Relaxed structures: Fm-3m Ir(111) on P3221 SiO2(01-11)

5 cells of Ir(111) on 1 of SiO2(01-11), with [1-21] along [2-1-10]; the film is strained by +3.8% and +1.0% in the plane and −1.0% along its normal. The learned potential PET-MAD placed the film on the substrate, for up to three pairs of terminations. DFT then relaxed up to 6 Å on each side of the interface, with the rest of the substrate held and the rest of the film rigid, and the same atoms of each slab alone.

The interface (Ir30O36Si18), relaxed in r2SCAN+rVV10:
84
Lattice="4.874 0 0 2.437 6.8404 0 0 0 44.8" pbc="T T F"
O 3.545 5.478 6.657
O 1.808 3.472 7.456
Si 2.731 4.816 7.771
O 4.761 1.616 7.921
Si 1.31 2.265 8.341
O 2.303 0.99 8.47
Si 3.807 0.562 8.626
O 6.52 5.864 8.56
O 3.58 4.306 9.129
O 1.1 2.708 9.902
O 4.152 0.84 10.572
Si 3.594 4.703 10.66
O 4.586 5.973 10.944
Si 5.047 2.236 11.094
O 2.179 5.136 11.295
O 4.017 3.386 11.523
Si 6.034 6.329 11.514
O 1.107 1.922 12.349
O 5.981 6.646 13.09
Si 1.132 2.183 13.945
O 4.112 5.115 14.093
O 2.092 3.445 14.266
Si 5.047 6.402 14.381
O 4.529 2.519 14.496
O 1.675 0.849 14.668
Si 3.569 3.78 14.816
O 5.981 6.158 15.671
O 3.544 4.042 16.412
Si 6.006 6.419 17.267
O 1.675 2.51 17.415
O 4.529 0.84 17.587
Si 2.61 3.797 17.702
O 4.529 6.755 17.817
O 6.549 5.085 17.989
Si 1.132 1.176 18.138
O 3.544 3.553 18.993
O 1.107 1.437 19.733
Si 3.568 3.842 20.585
O 6.568 6.789 20.663
O 4.534 5.116 20.787
Si 5.057 1.221 21.045
O 2.096 4.201 21.14
O 4.13 2.519 21.312
Si 5.987 5.47 21.38
O 1.072 0.964 22.376
O 5.842 5.83 22.931
Si 1.135 1.202 23.988
O 4.129 4.109 23.97
Si 5.071 5.396 24.279
O 2.136 2.418 24.351
O 4.536 1.557 24.555
O 4.082 6.654 24.718
Si 3.605 2.887 24.939
O 6.255 5.14 25.314
Ir 3.781 3.531 27.207
Ir 3.831 0.858 27.319
Ir 1.367 2.22 27.32
Ir 6.242 4.967 27.27
Ir 3.81 6.36 27.263
Ir 2.202 0.859 29.414
Ir 4.641 2.231 29.434
Ir 2.186 3.615 29.415
Ir 4.634 4.959 29.383
Ir 7.086 6.312 29.386
Ir 0.602 0.862 31.589
Ir 3.032 2.233 31.587
Ir 5.449 3.602 31.585
Ir 3.018 4.967 31.588
Ir 5.477 6.351 31.588
Ir 3.838 0.868 33.779
Ir 1.401 2.236 33.779
Ir 3.838 3.604 33.779
Ir 6.275 4.972 33.779
Ir 3.838 6.34 33.779
Ir 2.223 0.868 35.96
Ir 4.66 2.236 35.96
Ir 2.223 3.604 35.96
Ir 4.66 4.972 35.96
Ir 7.097 6.34 35.96
Ir 0.614 0.87 38.085
Ir 3.051 2.238 38.085
Ir 5.488 3.606 38.085
Ir 3.051 4.974 38.085
Ir 5.488 6.343 38.085

The strained slab of Fm-3m Ir(111) alone (Ir30), relaxed in r2SCAN+rVV10:
30
Lattice="4.874 0 0 2.437 6.8404 0 0 0 24" pbc="T T F"
Ir 3.83 0.881 6.62
Ir 1.393 2.248 6.62
Ir 3.831 3.617 6.62
Ir 6.267 4.985 6.62
Ir 3.83 6.353 6.62
Ir 2.212 0.887 8.742
Ir 4.649 2.255 8.743
Ir 2.212 3.623 8.742
Ir 4.649 4.991 8.743
Ir 7.086 6.359 8.742
Ir 0.608 0.892 10.912
Ir 3.045 2.26 10.912
Ir 5.482 3.628 10.912
Ir 3.045 4.996 10.912
Ir 5.482 6.364 10.912
Ir 3.843 0.889 13.109
Ir 1.406 2.257 13.109
Ir 3.843 3.625 13.109
Ir 6.28 4.994 13.109
Ir 3.843 6.362 13.109
Ir 2.228 0.89 15.289
Ir 4.665 2.258 15.289
Ir 2.228 3.626 15.289
Ir 4.665 4.994 15.289
Ir 7.101 6.362 15.289
Ir 0.619 0.892 17.415
Ir 3.056 2.26 17.415
Ir 5.493 3.628 17.415
Ir 3.056 4.996 17.415
Ir 5.493 6.364 17.415
